Relaxed structures from a DFT study of SiHCl2 adsorbed on Ru(0001)

They can include metastable forms and reference structures, such as a clean host or a free molecule. Learned potentials proposed many of the starting structures, and made any amorphous part.

A slab (Cl2HRu64Si), relaxed in rev-vdW-DF2 with the first 32 atoms held:
68
Lattice="10.8425 0 0 -5.4212 9.3898 0 0 0 22.5" pbc="T T F"
Ru 0 1.565 6
Ru 2.711 1.565 6
Ru 5.421 1.565 6
Ru 8.132 1.565 6
Ru -1.355 3.912 6
Ru 1.355 3.912 6
Ru 4.066 3.912 6
Ru 6.777 3.912 6
Ru -2.711 6.26 6
Ru 0 6.26 6
Ru 2.711 6.26 6
Ru 5.421 6.26 6
Ru -4.066 8.607 6
Ru -1.355 8.607 6
Ru 1.355 8.607 6
Ru 4.066 8.607 6
Ru 1.355 0.783 8.138
Ru 4.066 0.783 8.138
Ru 6.777 0.783 8.138
Ru 9.487 0.783 8.138
Ru 0 3.13 8.138
Ru 2.711 3.13 8.138
Ru 5.421 3.13 8.138
Ru 8.132 3.13 8.138
Ru -1.355 5.477 8.138
Ru 1.355 5.477 8.138
Ru 4.066 5.477 8.138
Ru 6.777 5.477 8.138
Ru -2.711 7.825 8.138
Ru 0 7.825 8.138
Ru 2.711 7.825 8.138
Ru 5.421 7.825 8.138
Ru 5.439 6.263 10.24
Ru 0.008 1.567 10.268
Ru 2.712 1.555 10.27
Ru 5.428 1.564 10.269
Ru 8.136 1.561 10.268
Ru -1.343 3.906 10.268
Ru 1.364 3.91 10.289
Ru 4.072 3.904 10.259
Ru 6.775 3.909 10.273
Ru -2.701 6.252 10.277
Ru -0.002 6.254 10.271
Ru 2.713 6.259 10.26
Ru -4.061 8.607 10.275
Ru -1.344 8.607 10.284
Ru 1.366 8.602 10.269
Ru 4.07 8.596 10.272
Ru 1.339 0.754 12.327
Ru 4.076 0.756 12.324
Ru 6.776 0.78 12.33
Ru 9.489 0.785 12.332
Ru -0.029 3.107 12.328
Ru 5.459 3.13 12.331
Ru 8.136 3.126 12.333
Ru -1.382 5.472 12.326
Ru 6.782 5.473 12.327
Ru -2.703 7.823 12.332
Ru -0.014 7.84 12.324
Ru 5.425 7.829 12.329
Ru 2.733 7.854 12.331
Ru 2.722 3.087 12.367
Ru 1.329 5.502 12.367
Ru 4.086 5.486 12.363
Si 3.44 5.107 14.534
Cl 2.997 2.967 14.873
Cl 1.366 5.791 14.874
H 4.031 5.45 15.864

A slab (Cl2HRu64Si), relaxed in rev-vdW-DF2 with the first 32 atoms held:
68
Lattice="10.8425 0 0 -5.4212 9.3898 0 0 0 22.5" pbc="T T F"
Ru 0 1.565 6
Ru 2.711 1.565 6
Ru 5.421 1.565 6
Ru 8.132 1.565 6
Ru -1.355 3.912 6
Ru 1.355 3.912 6
Ru 4.066 3.912 6
Ru 6.777 3.912 6
Ru -2.711 6.26 6
Ru 0 6.26 6
Ru 2.711 6.26 6
Ru 5.421 6.26 6
Ru -4.066 8.607 6
Ru -1.355 8.607 6
Ru 1.355 8.607 6
Ru 4.066 8.607 6
Ru 1.355 0.783 8.138
Ru 4.066 0.783 8.138
Ru 6.777 0.783 8.138
Ru 9.487 0.783 8.138
Ru 0 3.13 8.138
Ru 2.711 3.13 8.138
Ru 5.421 3.13 8.138
Ru 8.132 3.13 8.138
Ru -1.355 5.477 8.138
Ru 1.355 5.477 8.138
Ru 4.066 5.477 8.138
Ru 6.777 5.477 8.138
Ru -2.711 7.825 8.138
Ru 0 7.825 8.138
Ru 2.711 7.825 8.138
Ru 5.421 7.825 8.138
Ru 4.065 3.912 10.242
Ru 0.01 1.556 10.28
Ru 2.719 1.564 10.28
Ru 5.424 1.569 10.26
Ru 8.142 1.57 10.264
Ru -1.343 3.909 10.274
Ru 1.359 3.908 10.277
Ru 6.791 3.905 10.252
Ru -2.704 6.259 10.274
Ru 0.005 6.257 10.278
Ru 2.719 6.26 10.28
Ru 5.429 6.254 10.264
Ru -4.054 8.602 10.264
Ru -1.343 8.607 10.275
Ru 1.362 8.597 10.257
Ru 4.069 8.603 10.264
Ru 1.34 0.778 12.324
Ru 9.516 0.779 12.327
Ru 0.003 3.119 12.334
Ru 2.701 3.145 12.326
Ru 8.159 3.147 12.336
Ru -1.354 5.476 12.329
Ru 1.363 5.478 12.332
Ru 4.079 5.471 12.326
Ru 6.777 5.476 12.329
Ru -2.715 7.799 12.326
Ru 0.003 7.778 12.329
Ru 2.724 7.8 12.332
Ru 5.424 7.823 12.329
Ru 6.835 0.733 12.411
Ru 4.034 0.759 12.382
Ru 5.419 3.184 12.361
H 6.981 0.352 14.038
Si 5.915 1.916 14.249
Cl 4.134 0.777 14.902
Cl 6.781 2.408 16.064

A slab (Cl2HRu64Si), relaxed in rev-vdW-DF2 with the first 32 atoms held:
68
Lattice="10.8425 0 0 -5.4212 9.3898 0 0 0 22.5" pbc="T T F"
Ru 0 1.565 6
Ru 2.711 1.565 6
Ru 5.421 1.565 6
Ru 8.132 1.565 6
Ru -1.355 3.912 6
Ru 1.355 3.912 6
Ru 4.066 3.912 6
Ru 6.777 3.912 6
Ru -2.711 6.26 6
Ru 0 6.26 6
Ru 2.711 6.26 6
Ru 5.421 6.26 6
Ru -4.066 8.607 6
Ru -1.355 8.607 6
Ru 1.355 8.607 6
Ru 4.066 8.607 6
Ru 1.355 0.783 8.138
Ru 4.066 0.783 8.138
Ru 6.777 0.783 8.138
Ru 9.487 0.783 8.138
Ru 0 3.13 8.138
Ru 2.711 3.13 8.138
Ru 5.421 3.13 8.138
Ru 8.132 3.13 8.138
Ru -1.355 5.477 8.138
Ru 1.355 5.477 8.138
Ru 4.066 5.477 8.138
Ru 6.777 5.477 8.138
Ru -2.711 7.825 8.138
Ru 0 7.825 8.138
Ru 2.711 7.825 8.138
Ru 5.421 7.825 8.138
Ru -4.051 8.608 10.244
Ru 4.065 8.609 10.244
Ru 0.007 1.557 10.262
Ru 2.715 1.564 10.278
Ru 5.428 1.565 10.276
Ru 8.142 1.565 10.279
Ru -1.351 3.907 10.263
Ru 1.364 3.906 10.263
Ru 4.073 3.906 10.275
Ru 6.781 3.907 10.277
Ru -2.708 6.26 10.27
Ru 0.007 6.252 10.276
Ru 2.719 6.259 10.269
Ru 5.427 6.253 10.277
Ru -1.345 8.602 10.275
Ru 1.359 8.602 10.276
Ru 1.357 0.783 12.331
Ru 4.07 0.784 12.334
Ru 6.781 0.785 12.333
Ru 9.492 0.782 12.33
Ru 0 3.128 12.333
Ru 2.7 3.098 12.326
Ru 5.422 3.086 12.33
Ru 8.147 3.1 12.325
Ru -1.329 5.475 12.32
Ru 1.335 5.474 12.32
Ru 0.003 7.818 12.329
Ru 2.696 7.848 12.324
Ru -2.688 7.851 12.324
Ru 4.03 5.458 12.372
Ru 6.818 5.46 12.372
Ru 5.425 7.839 12.364
Si 5.426 7.076 14.532
Cl 3.804 5.615 14.879
Cl 7.054 5.618 14.877
H 5.43 7.757 15.864

A slab (Cl2HRu64Si), relaxed in rev-vdW-DF2 with the first 32 atoms held:
68
Lattice="10.8425 0 0 -5.4212 9.3898 0 0 0 22.5" pbc="T T F"
Ru 0 1.565 6
Ru 2.711 1.565 6
Ru 5.421 1.565 6
Ru 8.132 1.565 6
Ru -1.355 3.912 6
Ru 1.355 3.912 6
Ru 4.066 3.912 6
Ru 6.777 3.912 6
Ru -2.711 6.26 6
Ru 0 6.26 6
Ru 2.711 6.26 6
Ru 5.421 6.26 6
Ru -4.066 8.607 6
Ru -1.355 8.607 6
Ru 1.355 8.607 6
Ru 4.066 8.607 6
Ru 1.355 0.783 8.138
Ru 4.066 0.783 8.138
Ru 6.777 0.783 8.138
Ru 9.487 0.783 8.138
Ru 0 3.13 8.138
Ru 2.711 3.13 8.138
Ru 5.421 3.13 8.138
Ru 8.132 3.13 8.138
Ru -1.355 5.477 8.138
Ru 1.355 5.477 8.138
Ru 4.066 5.477 8.138
Ru 6.777 5.477 8.138
Ru -2.711 7.825 8.138
Ru 0 7.825 8.138
Ru 2.711 7.825 8.138
Ru 5.421 7.825 8.138
Ru 4.072 3.895 10.24
Ru 0.002 1.558 10.268
Ru 2.713 1.561 10.275
Ru 5.434 1.561 10.277
Ru 8.144 1.558 10.268
Ru -1.349 3.911 10.267
Ru 1.367 3.914 10.272
Ru 6.779 3.916 10.273
Ru -2.707 6.255 10.269
Ru 0.01 6.253 10.269
Ru 2.712 6.258 10.259
Ru 5.432 6.259 10.259
Ru -4.056 8.611 10.27
Ru -1.349 8.597 10.284
Ru 1.359 8.612 10.27
Ru 4.072 8.601 10.289
Ru 1.372 0.811 12.326
Ru 4.071 0.777 12.331
Ru 6.768 0.809 12.326
Ru 9.493 0.819 12.327
Ru -0.001 3.128 12.332
Ru 2.709 3.126 12.329
Ru 5.428 3.128 12.327
Ru 8.138 3.129 12.332
Ru 1.341 5.444 12.331
Ru 6.796 5.445 12.331
Ru -1.353 5.48 12.329
Ru -2.683 7.83 12.324
Ru -0.021 7.83 12.323
Ru 4.069 5.457 12.363
Ru 2.675 7.836 12.367
Ru 5.464 7.837 12.366
Si 4.067 6.208 14.532
Cl 2.44 7.665 14.873
Cl 5.7 7.66 14.871
H 4.067 5.525 15.864

A slab (Cl2HRu64Si), relaxed in rev-vdW-DF2 with the first 32 atoms held:
68
Lattice="10.8425 0 0 -5.4212 9.3898 0 0 0 22.5" pbc="T T F"
Ru 0 1.565 6
Ru 2.711 1.565 6
Ru 5.421 1.565 6
Ru 8.132 1.565 6
Ru -1.355 3.912 6
Ru 1.355 3.912 6
Ru 4.066 3.912 6
Ru 6.777 3.912 6
Ru -2.711 6.26 6
Ru 0 6.26 6
Ru 2.711 6.26 6
Ru 5.421 6.26 6
Ru -4.066 8.607 6
Ru -1.355 8.607 6
Ru 1.355 8.607 6
Ru 4.066 8.607 6
Ru 1.355 0.783 8.138
Ru 4.066 0.783 8.138
Ru 6.777 0.783 8.138
Ru 9.487 0.783 8.138
Ru 0 3.13 8.138
Ru 2.711 3.13 8.138
Ru 5.421 3.13 8.138
Ru 8.132 3.13 8.138
Ru -1.355 5.477 8.138
Ru 1.355 5.477 8.138
Ru 4.066 5.477 8.138
Ru 6.777 5.477 8.138
Ru -2.711 7.825 8.138
Ru 0 7.825 8.138
Ru 2.711 7.825 8.138
Ru 5.421 7.825 8.138
Ru 2.709 6.262 10.243
Ru 5.436 6.261 10.245
Ru 0.009 1.559 10.263
Ru 2.718 1.559 10.275
Ru 5.426 1.56 10.277
Ru 8.137 1.56 10.263
Ru -1.349 3.905 10.276
Ru 1.364 3.911 10.269
Ru 4.072 3.906 10.277
Ru 6.779 3.912 10.27
Ru -2.7 6.254 10.275
Ru 0.004 6.254 10.275
Ru -4.062 8.606 10.278
Ru -1.348 8.608 10.276
Ru 1.365 8.607 10.279
Ru 4.073 8.599 10.262
Ru 4.067 0.739 12.331
Ru 1.345 0.751 12.326
Ru 6.792 0.753 12.325
Ru 9.488 0.781 12.333
Ru -0.021 3.127 12.32
Ru 8.158 3.128 12.319
Ru -1.351 5.47 12.329
Ru 1.341 5.5 12.323
Ru 6.801 5.503 12.324
Ru -2.707 7.827 12.334
Ru 0.005 7.827 12.333
Ru 2.716 7.824 12.331
Ru 5.423 7.825 12.331
Ru 2.675 3.111 12.372
Ru 5.463 3.113 12.372
Ru 4.069 5.491 12.366
Si 4.07 4.724 14.533
Cl 2.449 3.262 14.879
Cl 5.699 3.269 14.878
H 4.074 5.408 15.864

A slab (Cl2HRu64Si), relaxed in rev-vdW-DF2 with the first 32 atoms held:
68
Lattice="10.8425 0 0 -5.4212 9.3898 0 0 0 22.5" pbc="T T F"
Ru 0 1.565 6
Ru 2.711 1.565 6
Ru 5.421 1.565 6
Ru 8.132 1.565 6
Ru -1.355 3.912 6
Ru 1.355 3.912 6
Ru 4.066 3.912 6
Ru 6.777 3.912 6
Ru -2.711 6.26 6
Ru 0 6.26 6
Ru 2.711 6.26 6
Ru 5.421 6.26 6
Ru -4.066 8.607 6
Ru -1.355 8.607 6
Ru 1.355 8.607 6
Ru 4.066 8.607 6
Ru 1.355 0.783 8.138
Ru 4.066 0.783 8.138
Ru 6.777 0.783 8.138
Ru 9.487 0.783 8.138
Ru 0 3.13 8.138
Ru 2.711 3.13 8.138
Ru 5.421 3.13 8.138
Ru 8.132 3.13 8.138
Ru -1.355 5.477 8.138
Ru 1.355 5.477 8.138
Ru 4.066 5.477 8.138
Ru 6.777 5.477 8.138
Ru -2.711 7.825 8.138
Ru 0 7.825 8.138
Ru 2.711 7.825 8.138
Ru 5.421 7.825 8.138
Ru 4.073 3.898 10.243
Ru 0.009 1.556 10.264
Ru 2.713 1.561 10.278
Ru 5.432 1.557 10.277
Ru 8.142 1.565 10.281
Ru -1.35 3.912 10.264
Ru 1.364 3.91 10.264
Ru 6.779 3.909 10.281
Ru 5.423 6.25 10.26
Ru -2.709 6.26 10.277
Ru 0.004 6.253 10.274
Ru 2.716 6.261 10.251
Ru -4.053 8.607 10.255
Ru -1.348 8.601 10.279
Ru 1.359 8.608 10.274
Ru 4.062 8.605 10.262
Ru 1.377 0.802 12.333
Ru 4.068 0.782 12.334
Ru 6.787 0.783 12.334
Ru 9.479 0.803 12.329
Ru 0.001 3.131 12.329
Ru 2.713 3.138 12.327
Ru 5.415 3.104 12.327
Ru 8.148 3.115 12.325
Ru -1.33 5.479 12.325
Ru 1.359 5.476 12.329
Ru -2.671 7.848 12.329
Ru 0.006 7.819 12.329
Ru 2.691 7.831 12.336
Ru 4.027 5.442 12.36
Ru 6.814 5.457 12.382
Ru 5.438 7.894 12.413
H 5.679 8.191 14.048
Si 4.867 6.506 14.251
Cl 6.749 5.534 14.897
Cl 4.012 7.001 16.07
